Relaxed structures: Fm-3m HfO2(111) on R-3m Bi2Te2S(0001)

4 cells of HfO2(111) on 3 of Bi2Te2S(0001), with [1-10] along [10-10]; the film is strained by +3.5% and +3.5% in the plane and −3.7% along its normal. The learned potential PET-MAD placed the film on the substrate, for up to three pairs of terminations. DFT then relaxed up to 6 Å on each side of the interface, with the rest of the substrate held and the rest of the film rigid, and the same atoms of each slab alone.

The interface (18 Bi, 28 Hf, 56 O, 9 S and 18 Te atoms), relaxed in r2SCAN+rVV10:
129
Lattice="0 7.3771 0 -6.3888 -3.6886 0 0 0 61.44" pbc="T T F"
Te -6.383 -3.685 6.61
Te -4.253 0.003 6.61
Te -2.124 3.692 6.61
Bi -4.254 -2.454 8.382
Bi -6.384 1.235 8.382
Bi -2.124 1.235 8.382
S -6.384 -1.227 10.125
S -2.125 -1.227 10.125
S -4.254 2.462 10.125
Bi -4.259 0 11.849
Bi 0 0 11.849
Bi -2.13 3.689 11.849
Te -4.259 -2.459 13.626
Te -2.13 1.23 13.626
Te 0 4.918 13.626
Te -2.13 -1.23 16.805
Te -4.259 2.459 16.805
Te 0 2.459 16.805
Bi -4.259 0 18.582
Bi 0 0 18.582
Bi -2.13 3.689 18.582
S -4.259 -2.459 20.312
S -2.13 1.23 20.312
S 0 4.918 20.312
Bi -2.13 -1.23 22.043
Bi -4.259 2.459 22.043
Bi 0 2.459 22.043
Te -4.259 0 23.82
Te 0 0 23.82
Te -2.13 3.689 23.82
Te -4.259 -2.459 26.999
Te -2.13 1.23 26.999
Te 0 4.918 26.999
Bi -2.13 -1.23 28.776
Bi -4.259 2.459 28.776
Bi 0 2.459 28.776
S -4.297 -0.101 30.491
S -6.301 3.693 30.498
S -2.174 3.779 30.511
Bi -4.281 -2.448 32.235
Bi -6.388 1.234 32.246
Bi -2.126 1.285 32.21
Te -2.09 -1.145 33.934
Te -4.212 2.392 34.024
Te -0.093 2.474 34.025
O -4.564 -0.803 36.224
O -5.67 3.481 36.53
O -2.187 4.759 36.713
O -1.996 1.034 36.774
Hf -1.075 6.526 37.16
Hf -4.359 4.843 37.322
Hf -4.112 0.798 37.361
Hf -1.337 2.98 37.447
O -6.239 0.912 37.783
O -3.404 2.831 37.906
O -6.149 -1.874 38.202
O -3.128 -0.742 38.23
O -0.674 6.701 39.106
O -4.337 1.122 39.52
O -1.389 3.219 39.48
O -4.201 4.686 39.525
Hf -6.382 -2.619 40.131
Hf -3.36 2.851 40.092
Hf -0.09 4.869 40.076
Hf -3.374 -0.755 40.239
O -2.097 1.028 40.731
O -5.417 -0.742 40.78
O -5.415 2.982 40.875
O -2.021 5.167 40.852
O -3.234 -0.686 42.293
O -0.039 1.158 42.293
O -3.234 3.003 42.293
O -0.039 4.847 42.293
Hf -5.362 -0.684 42.959
Hf -2.168 1.16 42.959
Hf -5.362 3.004 42.959
Hf -2.168 4.848 42.959
O -4.299 1.158 43.625
O -1.104 3.003 43.625
O -4.299 4.847 43.625
O -1.104 6.691 43.625
O -5.363 -0.686 45.093
O -2.169 1.158 45.093
O -5.363 3.003 45.093
O -2.169 4.847 45.093
Hf -4.297 1.16 45.758
Hf -1.103 3.004 45.758
Hf -4.297 4.848 45.758
Hf -1.103 6.693 45.758
O -3.234 -0.686 46.425
O -0.04 1.158 46.425
O -3.234 3.003 46.425
O -0.04 4.847 46.425
O -4.298 1.158 47.892
O -1.104 3.003 47.892
O -4.298 4.847 47.892
O -1.104 6.691 47.892
Hf -3.232 -0.685 48.558
Hf -0.038 1.16 48.558
Hf -3.232 3.004 48.558
Hf -0.038 4.848 48.558
O -5.364 -0.686 49.224
O -2.169 1.158 49.224
O -5.364 3.003 49.224
O -2.169 4.847 49.224
O -3.233 -0.687 50.706
O -0.039 1.157 50.706
O -3.233 3.002 50.706
O -0.039 4.846 50.706
Hf -5.37 -0.685 51.374
Hf -2.176 1.159 51.374
Hf -5.37 3.004 51.374
Hf -2.176 4.848 51.374
O -4.298 1.157 52.062
O -1.104 3.002 52.062
O -4.298 4.846 52.062
O -1.104 6.69 52.062
O -5.362 -0.686 53.462
O -2.168 1.159 53.462
O -5.362 3.003 53.462
O -2.168 4.847 53.462
Hf -4.303 1.151 54.141
Hf -1.108 2.996 54.141
Hf -4.303 4.84 54.141
Hf -1.108 6.684 54.141
O -3.231 -0.684 54.865
O -0.037 1.16 54.865
O -3.231 3.004 54.865
O -0.037 4.849 54.865

The strained slab of Fm-3m HfO2(111) alone (28 Hf and 56 O atoms), relaxed in r2SCAN+rVV10:
84
Lattice="0 7.3771 0 -6.3888 -3.6886 0 0 0 32" pbc="T T F"
O -4.688 -0.768 6.702
O -5.62 3.391 6.975
O -2.131 4.817 7.1
O -2.015 1.034 7.16
Hf -1.062 6.566 7.62
Hf -4.383 -2.509 7.725
Hf -4.127 0.812 7.814
Hf -1.328 3.006 7.902
O -6.245 0.898 8.318
O -3.357 2.862 8.348
O -6.199 -1.947 8.611
O -3.155 -0.734 8.658
O -0.721 6.701 9.579
O -1.358 3.184 9.944
O -4.218 4.698 9.939
O -4.313 1.155 9.969
Hf -3.348 2.897 10.538
Hf -0.077 4.874 10.519
Hf -6.388 -2.606 10.577
Hf -3.349 -0.742 10.68
O -5.395 -0.734 11.216
O -2.092 1.022 11.195
O -5.416 2.997 11.319
O -2.047 5.125 11.29
O -3.23 -0.681 12.739
O -0.035 1.164 12.739
O -3.23 3.008 12.739
O -0.035 4.852 12.739
Hf -5.358 -0.679 13.405
Hf -2.164 1.165 13.405
Hf -5.358 3.009 13.405
Hf -2.164 4.854 13.405
O -4.295 1.164 14.071
O -1.101 3.008 14.071
O -4.295 4.852 14.071
O -1.101 6.697 14.071
O -5.359 -0.68 15.539
O -2.165 1.164 15.539
O -5.359 3.008 15.539
O -2.165 4.852 15.539
Hf -4.294 1.165 16.204
Hf -1.099 3.009 16.204
Hf -4.294 4.854 16.204
Hf -1.099 6.698 16.204
O -3.23 -0.681 16.87
O -0.036 1.164 16.87
O -3.23 3.008 16.87
O -0.036 4.852 16.87
O -4.295 1.164 18.338
O -1.1 3.008 18.338
O -4.295 4.852 18.338
O -1.1 6.697 18.338
Hf -3.229 -0.679 19.004
Hf -0.034 1.165 19.004
Hf -3.229 3.009 19.004
Hf -0.034 4.854 19.004
O -5.36 -0.68 19.67
O -2.165 1.164 19.67
O -5.36 3.008 19.67
O -2.165 4.852 19.67
O -3.23 -0.682 21.152
O -0.035 1.163 21.152
O -3.23 3.007 21.152
O -0.035 4.851 21.152
Hf -5.366 -0.679 21.82
Hf -2.172 1.165 21.82
Hf -5.366 3.009 21.82
Hf -2.172 4.853 21.82
O -4.295 1.163 22.508
O -1.1 3.007 22.508
O -4.295 4.851 22.508
O -1.1 6.696 22.508
O -5.358 -0.68 23.908
O -2.164 1.164 23.908
O -5.358 3.008 23.908
O -2.164 4.853 23.908
Hf -4.299 1.157 24.587
Hf -1.104 3.001 24.587
Hf -4.299 4.845 24.587
Hf -1.104 6.69 24.587
O -3.228 -0.679 25.311
O -0.033 1.165 25.311
O -3.228 3.01 25.311
O -0.033 4.854 25.311
